Relaxed structures from a DFT study of the 180° domain wall on (11-20) in wurtzite Zn0.583Mg0.417O

They can include metastable forms and reference structures, such as a clean host or a free molecule. Learned potentials proposed many of the starting structures, and made any amorphous part.

The alloy with the wall at one place (Mg50O120Zn70), relaxed in r2SCAN+rVV10:
240
Lattice="10.2922 0 0 0 11.2321 0 0.0066 2.8082 24.4619" pbc="T T T"
O 0.147 10.581 0.849
O 2.799 3.102 0.856
Mg 4.793 3.092 0.867
O 7.832 3.08 0.859
Zn 9.885 3.106 0.862
O 0.204 4.943 0.861
Mg 2.2 4.945 0.854
Zn 7.322 4.95 0.875
O 5.279 4.967 0.855
O 2.742 8.701 0.854
Zn 4.776 8.721 0.885
O 7.863 8.704 0.865
Zn 9.902 8.72 0.862
Zn 2.188 10.553 0.862
O 5.332 10.578 0.87
Mg 7.34 10.564 0.864
Zn 2.156 2.166 2.435
Mg 9.895 5.894 2.448
Mg 9.896 0.301 2.458
O 5.332 2.14 2.48
Zn 7.31 2.132 2.497
O 0.178 2.168 2.472
O 2.729 5.908 2.469
Zn 4.712 5.917 2.463
O 7.932 5.901 2.461
O 0.154 7.771 2.478
Zn 2.137 7.784 2.472
O 5.342 7.773 2.491
Mg 7.307 7.754 2.466
O 2.735 11.514 2.472
Zn 4.72 11.507 2.481
O 7.93 11.503 2.473
O 2.74 3.096 4.082
Zn 4.723 3.088 4.084
O 7.937 3.089 4.099
Mg 9.907 3.113 4.102
Zn 7.302 4.948 4.063
O 0.176 4.981 4.083
Zn 2.154 4.981 4.113
O 5.325 4.959 4.078
O 2.74 8.704 4.108
Mg 4.711 8.717 4.087
O 7.897 8.72 4.075
Mg 9.869 8.713 4.101
O 0.142 10.588 4.09
Zn 2.123 10.575 4.091
O 5.34 10.571 4.096
Mg 7.307 10.597 4.1
O 0.186 2.154 5.706
Zn 2.164 2.16 5.713
O 5.327 2.164 5.714
Zn 7.308 2.152 5.717
O 2.783 5.905 5.721
Mg 4.752 5.878 5.708
O 7.873 5.901 5.703
Zn 9.859 5.918 5.699
O 0.19 7.784 5.713
Mg 2.155 7.76 5.735
O 5.289 7.766 5.703
Zn 7.277 7.783 5.686
O 2.735 11.51 5.713
Zn 4.719 11.525 5.695
O 7.927 11.519 5.711
Mg 9.896 11.519 5.729
O 2.761 3.095 7.338
Zn 4.746 3.115 7.342
O 7.912 3.1 7.329
Zn 9.896 3.091 7.327
O 0.163 4.979 7.33
Zn 2.144 4.963 7.322
O 5.351 4.983 7.341
Mg 7.315 4.962 7.331
O 2.787 8.714 7.326
Mg 4.761 8.709 7.336
O 7.874 8.715 7.328
Zn 9.862 8.723 7.335
O 0.202 10.589 7.339
Mg 2.17 10.572 7.342
O 5.303 10.59 7.334
Zn 7.284 10.609 7.327
Zn 7.31 2.158 8.938
O 7.919 5.897 8.944
Zn 2.168 7.782 8.946
Mg 4.733 11.543 8.944
Mg 9.873 11.509 8.949
O 0.179 2.149 8.957
Zn 2.159 2.155 8.964
O 5.329 2.167 8.963
O 2.76 5.898 8.951
Mg 4.735 5.895 8.966
Mg 9.889 5.911 8.956
O 0.184 7.777 8.95
O 5.325 7.766 8.955
Zn 7.305 7.765 8.971
O 2.764 11.511 8.955
O 7.902 11.51 8.966
O 2.78 3.092 10.581
Mg 4.753 3.098 10.585
O 7.888 3.094 10.58
Zn 9.875 3.116 10.564
O 0.18 4.982 10.573
Zn 2.151 4.958 10.576
O 5.311 4.973 10.589
Zn 7.288 4.976 10.566
O 2.757 8.718 10.576
Zn 4.739 8.72 10.575
O 7.909 8.718 10.576
Zn 9.894 8.728 10.573
O 0.195 10.603 10.573
Mg 2.167 10.589 10.574
O 5.325 10.602 10.566
Mg 7.296 10.578 10.583
Mg 7.321 2.139 12.198
O 0.159 2.156 12.197
Zn 2.142 2.168 12.2
O 5.356 2.167 12.201
O 2.772 5.897 12.203
Mg 4.745 5.912 12.215
O 7.922 5.898 12.192
Mg 9.889 5.893 12.204
O 0.185 7.761 12.191
Zn 2.166 7.772 12.201
O 5.341 7.773 12.192
Zn 7.325 7.772 12.205
O 2.735 11.519 12.202
Zn 4.716 11.543 12.2
O 7.916 11.511 12.192
Mg 9.879 11.509 12.199
O 2.785 3.086 13.805
Mg 4.787 3.09 13.828
O 7.85 3.074 13.823
Zn 9.899 3.117 13.813
Zn 2.192 4.927 13.805
Zn 7.349 4.949 13.805
O 0.158 4.963 13.812
O 5.315 4.955 13.806
O 2.737 8.715 13.815
Zn 4.767 8.727 13.786
O 7.886 8.718 13.813
Zn 9.926 8.735 13.793
O 0.182 10.591 13.807
Mg 2.192 10.572 13.816
O 5.323 10.59 13.814
Mg 7.326 10.567 13.791
Zn 2.787 2.122 15.526
O 4.834 2.135 15.534
O 9.966 2.154 15.523
Mg 0.237 5.892 15.532
O 2.225 5.896 15.522
Zn 5.398 5.912 15.51
O 7.441 5.906 15.518
Mg 2.823 7.731 15.503
O 4.825 7.766 15.516
Mg 7.978 7.767 15.514
O 9.978 7.757 15.513
Mg 0.209 11.527 15.527
O 2.213 11.509 15.536
O 7.444 11.492 15.517
Zn 7.934 2.139 15.558
Zn 5.394 11.518 15.562
Zn 0.253 3.112 17.125
O 2.235 3.092 17.128
Zn 2.848 4.955 17.11
O 4.83 4.961 17.128
Mg 7.958 4.952 17.129
O 9.923 4.965 17.136
Zn 0.282 8.699 17.122
O 2.267 8.704 17.107
Mg 5.41 8.704 17.121
O 7.374 8.698 17.124
Mg 2.828 10.58 17.134
O 4.796 10.563 17.146
Zn 5.397 3.07 17.153
O 7.377 3.087 17.16
Zn 8.007 10.559 17.152
O 9.988 10.578 17.152
Mg 2.82 2.168 18.75
O 7.387 5.893 18.746
Zn 2.835 7.764 18.738
O 4.818 7.787 18.749
Mg 5.412 11.529 18.737
Zn 0.265 5.88 18.757
O 2.246 5.885 18.753
Zn 5.407 5.92 18.759
Zn 7.983 7.769 18.759
O 9.968 7.767 18.753
Mg 0.276 11.499 18.781
O 2.243 11.524 18.752
O 7.383 11.503 18.766
O 4.784 13.379 18.771
Zn 8.002 13.372 18.773
O 9.986 13.372 18.756
Zn 0.275 3.114 20.364
O 2.257 3.089 20.381
Mg 5.405 3.081 20.371
O 7.373 3.095 20.377
Zn 2.852 4.966 20.388
O 4.834 4.96 20.381
Mg 7.972 4.963 20.361
O 9.939 4.968 20.387
Zn 0.277 8.715 20.374
O 2.261 8.698 20.376
Mg 5.405 8.687 20.385
O 7.372 8.707 20.38
Zn 2.859 10.578 20.365
O 4.846 10.569 20.357
Mg 7.978 10.569 20.385
O 9.941 10.573 20.378
Mg 0.261 5.88 22.008
O 2.223 5.898 22.009
Zn 5.429 5.915 22.009
O 7.411 5.891 21.989
Mg 2.827 7.761 22.004
O 4.786 7.767 21.992
Zn 7.994 7.766 21.999
O 9.984 7.754 21.995
Zn 0.264 11.489 22.007
O 2.241 11.507 21.995
Zn 5.41 11.537 21.983
O 7.392 11.509 21.997
Mg 2.814 13.374 22.003
O 4.776 13.392 21.984
Zn 7.988 13.383 22.004
O 9.981 13.381 21.993
Zn 0.237 3.119 23.602
O 2.283 3.094 23.616
Mg 5.369 3.072 23.596
O 7.368 3.082 23.607
Mg 7.923 4.936 23.61
Zn 2.842 4.951 23.601
O 4.89 4.95 23.621
O 9.921 4.956 23.603
Zn 0.232 8.722 23.603
O 2.27 8.699 23.608
Zn 5.372 8.713 23.592
O 7.402 8.703 23.61
Zn 2.815 10.547 23.594
O 4.859 10.589 23.613
Mg 7.93 10.57 23.621
O 9.933 10.562 23.607
